Relaxed point defects in BaPTe3 (P21/c)

Each is one defect in a periodic cell, named by the atoms that it adds and removes. Nearby atoms may have rearranged, and its site needn't be the most stable one. Unless it was free, the lattice is the bulk crystal's, which may come from another functional.

One interstitial H atom (Ba12HP12Te36, charge +1), loosely relaxed in r2SCAN+rVV10:
61
Lattice="-7.7441 8.3476 -0.0195 -7.9724 0 -10.851 -7.5159 -8.3476 10.8121" pbc="T T T"
Te -10.393 2.238 -10.305
Ba -11.585 4.949 -8.191
Ba -8.104 0.735 -7.958
Te -15.056 4.184 -7.997
P -12.116 0.91 -6.11
Te -9.406 -1.832 -5.875
Te -10.322 2.526 -5.861
Te -13.232 -2.492 -5.106
Te -14.157 1.827 -5.075
Te -13.234 5.881 -5.081
Te -6.355 1.863 -4.96
P -11.443 -0.857 -4.872
P -11.411 7.461 -4.8
Te -16.116 4.065 -2.952
Te -8.455 4.178 -2.936
Ba -11.821 -4.855 -2.849
Ba -7.675 -0.745 -2.807
Ba -15.199 -0.716 -2.745
Ba -11.968 3.474 -2.741
Te -11.169 -0.044 -2.586
Te -3.345 -0.115 -2.486
Te -18.724 0.064 -2.523
P -15.854 3.269 -0.662
P -8.136 3.335 -0.666
P -15.98 -4.99 -0.576
Te -5.431 -2.297 -0.486
Te -6.407 1.643 -0.476
Te -14.024 -6.517 -0.382
Te -14.018 1.698 -0.398
H -13.209 -4.873 -0.345
Te -13.074 -2.616 -0.323
Te -9.282 -1.72 0.355
Te -16.897 -1.591 0.429
Te -17.881 2.308 0.405
Te -10.186 2.428 0.352
Te -9.099 6.775 0.421
P -7.443 -3.293 0.569
P -7.38 5.063 0.593
P -15.219 -3.295 0.726
Te -12.168 -0.022 2.543
Te -19.881 0.121 2.506
Te -4.478 0.11 2.451
Ba -11.375 4.978 2.561
Ba -8.004 0.716 2.667
Ba -11.225 -3.482 2.798
Ba -15.636 0.775 2.779
Te -7.131 -4.074 2.857
Te -14.816 -4.122 2.981
P -11.835 -7.445 4.825
P -11.843 0.874 4.789
Te -10.084 2.55 4.88
Te -16.889 -1.823 4.973
Te -10.003 -5.875 5.113
Te -9.076 -1.764 5.064
Te -13.875 1.815 5.83
Te -12.889 -2.502 5.904
P -11.12 -0.84 6.082
Te -8.24 -4.151 8.005
Ba -15.1 -0.739 8.017
Ba -11.701 -4.964 8.221
Te -12.861 -2.32 10.382

One interstitial H atom (Ba12HP12Te36, charge -1), loosely relaxed in r2SCAN+rVV10:
61
Lattice="-7.7441 8.3476 -0.0195 -7.9724 0 -10.851 -7.5159 -8.3476 10.8121" pbc="T T T"
Te -10.443 2.251 -10.415
Ba -11.443 4.922 -8.182
Ba -8.097 0.881 -8.057
Te -15.003 4.201 -7.93
P -12.082 0.925 -6.031
Te -9.322 -1.739 -5.859
Te -10.287 2.553 -5.825
Te -13.147 -2.465 -5.017
Te -14.127 1.842 -4.995
Te -6.355 1.812 -4.964
Te -13.155 5.852 -5.014
P -11.362 -0.827 -4.804
P -11.349 7.468 -4.775
Te -16.172 4.13 -2.923
Te -8.43 4.247 -2.887
Ba -7.578 -0.755 -2.759
Ba -11.934 -4.878 -2.679
Ba -15.279 -0.736 -2.743
Ba -11.919 3.478 -2.68
Te -18.787 -0.026 -2.628
Te -3.265 -0.058 -2.473
Te -11.043 0.016 -2.535
P -15.992 -5.606 -1.081
P -15.834 3.322 -0.641
P -8.121 3.351 -0.631
Te -6.361 1.689 -0.473
Te -13.151 -2.383 -0.42
Te -5.36 -2.287 -0.419
Te -14.049 1.695 -0.442
Te -13.884 -6.634 -0.322
Te -16.951 -1.676 0.32
P -15.25 -3.465 0.423
Te -9.204 -1.691 0.441
Te -17.865 2.366 0.382
Te -10.158 2.408 0.404
Te -9.069 6.76 0.472
P -7.378 -3.28 0.632
P -7.352 5.05 0.652
Te -19.907 0.024 2.524
Te -12.21 0.028 2.467
Ba -11.447 -3.478 2.641
Te -4.467 0.092 2.556
Ba -11.289 4.999 2.645
Ba -15.715 0.678 2.698
Ba -7.953 0.77 2.723
Te -14.957 -3.985 2.84
Te -7.014 -4.162 2.887
P -11.861 0.895 4.733
P -11.836 -7.476 4.816
Te -9.105 -1.813 4.911
Te -10.071 2.537 4.938
Te -10.054 -5.84 4.995
Te -16.825 -1.82 4.985
Te -12.924 -2.497 5.818
Te -13.896 1.846 5.803
P -11.129 -0.855 5.958
Te -8.181 -4.115 7.786
Ba -11.642 -4.924 8.141
Ba -14.875 -0.681 8.152
H -8.395 -6.709 8.946
Te -12.794 -2.435 10.456

One interstitial H atom (Ba12HP12Te36, charge -3), loosely relaxed in r2SCAN+rVV10:
61
Lattice="-7.7441 8.3476 -0.0195 -7.9724 0 -10.851 -7.5159 -8.3476 10.8121" pbc="T T T"
Te -10.666 2.458 -10.064
Ba -11.605 5.34 -8.208
Ba -8.27 0.955 -8.047
Te -14.943 4.043 -7.971
P -12.063 0.885 -6.048
Te -10.457 2.724 -5.939
Te -9.208 -1.67 -5.841
Te -14.144 1.77 -5.032
Te -6.246 1.767 -4.988
Te -13.141 5.963 -5.008
Te -13.257 -2.665 -4.77
P -11.328 -0.852 -4.831
P -11.307 7.563 -4.704
Te -16.155 4.107 -2.927
Te -8.498 4.191 -2.879
Ba -15.264 -0.77 -2.79
Ba -7.611 -0.75 -2.779
Ba -11.971 3.487 -2.74
Ba -11.95 -5.131 -2.559
Te -18.771 -0.358 -2.645
Te -11 0.088 -2.58
Te -3.188 -0.121 -2.338
H -17.371 -3.769 -1.168
P -16.479 -4.838 -0.8
P -15.758 3.285 -0.654
P -8.143 3.298 -0.632
Te -6.394 1.621 -0.486
Te -13.954 1.676 -0.464
Te -13.185 -2.486 -0.44
Te -5.327 -2.261 -0.443
Te -14.074 -6.754 -0.29
Te -9.246 -1.814 0.406
Te -17.795 2.286 0.433
Te -10.188 2.411 0.418
P -15.362 -3.276 0.478
Te -16.835 -1.302 0.464
P -7.329 -3.305 0.582
P -7.335 4.976 0.641
Te -9.077 6.663 0.567
Te -20.23 0.721 1.914
Te -12.138 -0.189 2.436
Ba -11.497 -3.731 2.645
Te -4.513 -0.118 2.602
Ba -7.983 0.64 2.665
Te -15.047 -3.937 2.821
Te -6.905 -4.021 2.882
Ba -15.475 0.868 2.86
Ba -11.154 4.896 2.857
P -11.732 -7.535 4.728
P -11.83 0.661 4.715
Te -9.115 -1.964 4.772
Te -16.825 -1.77 4.982
Te -10.019 2.289 5.01
Te -9.953 -5.873 5.132
Te -12.917 -2.705 5.829
P -11.101 -1.079 5.885
Te -13.773 1.749 5.867
Te -7.468 -4.254 7.384
Ba -14.944 -0.749 8.129
Ba -11.505 -5.054 8.195
Te -12.846 -2.519 10.289

One interstitial H atom (Ba12HP12Te36, charge -2, atomic moments summing to 0.6 μB), loosely relaxed in r2SCAN+rVV10:
61
Lattice="-7.7441 8.3476 -0.0195 -7.9724 0 -10.851 -7.5159 -8.3476 10.8121" pbc="T T T"
Te -10.521 2.206 -10.428
Ba -11.466 4.93 -8.257
Ba -8.115 0.964 -8.096
Te -15.001 4.212 -7.968
P -12.12 0.903 -6.026
Te -9.302 -1.706 -5.865
Te -10.349 2.566 -5.859
Te -13.134 -2.471 -4.967
Te -14.15 1.834 -4.965
Te -13.165 5.828 -5.05
Te -6.348 1.819 -4.933
P -11.345 -0.819 -4.789
P -11.356 7.438 -4.79
Te -16.205 4.149 -2.905
Te -8.449 4.251 -2.908
Ba -7.528 -0.77 -2.756
Ba -15.301 -0.772 -2.732
Ba -11.927 3.475 -2.689
Ba -11.997 -4.874 -2.619
Te -18.779 -0.003 -2.624
Te -3.3 -0.126 -2.468
Te -10.971 0.057 -2.538
P -16.005 -5.654 -1.13
P -8.127 3.343 -0.654
P -15.831 3.325 -0.632
Te -14.055 1.682 -0.456
Te -6.357 1.695 -0.474
Te -5.335 -2.31 -0.416
Te -13.872 -6.709 -0.312
Te -13.096 -2.291 -0.333
Te -16.91 -1.637 0.348
Te -17.872 2.382 0.393
Te -10.174 2.422 0.392
P -15.196 -3.434 0.456
Te -9.171 -1.684 0.462
Te -9.066 6.788 0.458
P -7.359 -3.29 0.648
P -7.365 5.054 0.615
Te -12.211 0.002 2.467
Te -19.947 0.05 2.513
Te -4.541 0.018 2.591
Ba -11.411 -3.464 2.654
Ba -15.696 0.696 2.705
Ba -7.983 0.808 2.72
Ba -11.274 4.991 2.678
Te -7.005 -4.172 2.905
Te -14.914 -3.902 2.904
P -11.887 0.898 4.739
P -11.855 -7.501 4.82
Te -16.835 -1.874 4.928
Te -9.103 -1.764 4.893
Te -10.047 -5.885 5.038
Te -10.1 2.549 4.963
Te -12.894 -2.499 5.834
Te -13.905 1.9 5.826
P -11.119 -0.832 5.959
Te -8.071 -4.126 7.648
Ba -11.561 -4.953 8.161
Ba -14.902 -0.707 8.154
H -8.419 -6.763 8.9
Te -12.807 -2.45 10.408

One interstitial H atom (Ba12HP12Te36, atomic moments summing to 0.6 μB), loosely relaxed in r2SCAN+rVV10:
61
Lattice="-7.7441 8.3476 -0.0195 -7.9724 0 -10.851 -7.5159 -8.3476 10.8121" pbc="T T T"
Te -10.431 2.354 -10.331
Ba -11.608 5.04 -8.22
Te -15.076 4.218 -7.997
Ba -8.119 0.829 -7.94
P -12.166 0.887 -6.102
Te -9.382 -1.777 -5.854
Te -10.402 2.554 -5.903
Te -14.201 1.81 -5.063
Te -13.245 5.942 -5.063
Te -13.171 -2.535 -5.032
Te -6.345 1.889 -4.907
P -11.433 -0.845 -4.84
P -11.394 7.491 -4.755
Te -16.136 4.134 -2.951
Te -8.504 4.197 -2.946
Ba -7.669 -0.7 -2.769
Ba -12.019 3.495 -2.758
Ba -11.877 -4.954 -2.722
Ba -15.211 -0.751 -2.747
Te -18.723 -0.052 -2.589
Te -11.146 0.012 -2.573
Te -3.301 -0.085 -2.442
P -15.813 3.315 -0.672
P -8.159 3.364 -0.674
P -15.937 -5.063 -0.623
Te -5.4 -2.256 -0.472
Te -6.397 1.707 -0.464
Te -13.113 -2.491 -0.376
Te -14.016 1.706 -0.422
Te -13.862 -6.903 -0.292
H -13.202 -5.354 -0.134
Te -10.208 2.447 0.334
Te -9.271 -1.711 0.381
Te -16.894 -1.57 0.412
Te -17.835 2.341 0.364
Te -9.082 6.827 0.45
P -15.223 -3.322 0.618
P -7.409 -3.26 0.581
P -7.392 5.085 0.586
Te -12.212 -0.043 2.502
Te -4.548 0.019 2.496
Te -19.883 0.258 2.526
Ba -11.296 4.986 2.591
Ba -11.314 -3.518 2.718
Ba -8.037 0.754 2.664
Ba -15.67 0.795 2.763
Te -14.885 -4.057 2.927
Te -7.055 -4.076 2.853
P -11.86 0.845 4.753
P -11.816 -7.416 4.885
Te -9.082 -1.806 4.946
Te -10.092 2.512 4.916
Te -16.899 -1.804 4.957
Te -9.996 -5.826 5.121
Te -13.877 1.813 5.82
Te -12.886 -2.547 5.863
P -11.11 -0.887 6.002
Te -8.202 -4.155 7.968
Ba -15.061 -0.734 8.001
Ba -11.615 -4.94 8.23
Te -12.866 -2.35 10.349
